Relaxed point defects in AlAsZn2S2 (P3m1)

Each is one defect in a periodic cell, named by the atoms that it adds and removes. Nearby atoms may have rearranged, and its site needn't be the most stable one. Unless it was free, the lattice is the bulk crystal's, which may come from another functional.

One S vacancy (Al10As10S19Zn20), relaxed in r2SCAN:
59
Lattice="9.7414 -3.3745 0 5.8448 3.3745 -9.4592 -1.9483 3.3745 18.9184" pbc="T T T"
As 7.796 2.254 -8.629
Zn 7.775 1.811 -6.288
Zn 13.624 -1.098 -6.183
S 13.623 1.118 -5.353
S 5.809 1.076 -5.345
S 9.756 1.096 -5.347
Zn 1.935 1.133 -3.058
Zn 13.601 1.091 -3.057
Zn 5.858 1.134 -3.026
Zn 9.721 1.182 -3.029
S 5.838 3.387 -2.361
S 3.888 0.001 -2.279
S 11.646 -0.007 -2.261
S 7.808 -0.009 -2.242
Al 5.872 3.387 -0.056
Al 3.93 -0.009 0.047
Al 9.722 -3.345 0.067
Al 7.85 -0.018 0.105
Al 11.653 0.004 0.067
As 3.909 2.265 0.806
As 7.804 2.265 0.821
As 11.66 2.277 0.811
As 5.868 -1.135 0.862
As 9.782 -1.15 1.031
Zn 4.283 2.495 3.147
Zn 11.649 2.267 3.245
Zn 5.863 -1.138 3.28
Zn 7.85 2.246 3.254
Zn 9.973 -1.266 3.546
S 5.88 1.124 4.089
S 9.752 1.131 4.084
S 7.783 4.493 4.081
S 3.905 4.564 4.088
Zn 1.567 1.343 5.558
Zn 5.795 1.093 6.405
Zn 9.748 1.161 6.379
Zn 3.861 4.501 6.404
Zn 7.782 4.506 6.38
S 3.802 0.058 7.049
S 7.785 0.003 7.139
S 1.926 3.374 7.099
S 5.833 3.378 7.144
S 9.73 3.401 7.169
Al 3.876 0.016 9.361
Al 1.944 3.362 9.414
Al 7.787 -0.006 9.459
Al 5.839 3.361 9.463
Al 9.744 3.367 9.494
As 0.002 2.248 10.278
As 3.886 2.242 10.274
As 7.788 2.243 10.302
As 11.688 2.224 10.303
Zn 3.876 2.2 12.71
Zn 7.804 2.212 12.736
Zn 0.031 2.289 12.711
S 5.842 1.128 13.55
S 9.751 1.128 13.559
Zn 5.843 1.139 15.851
S 7.789 0.013 16.651
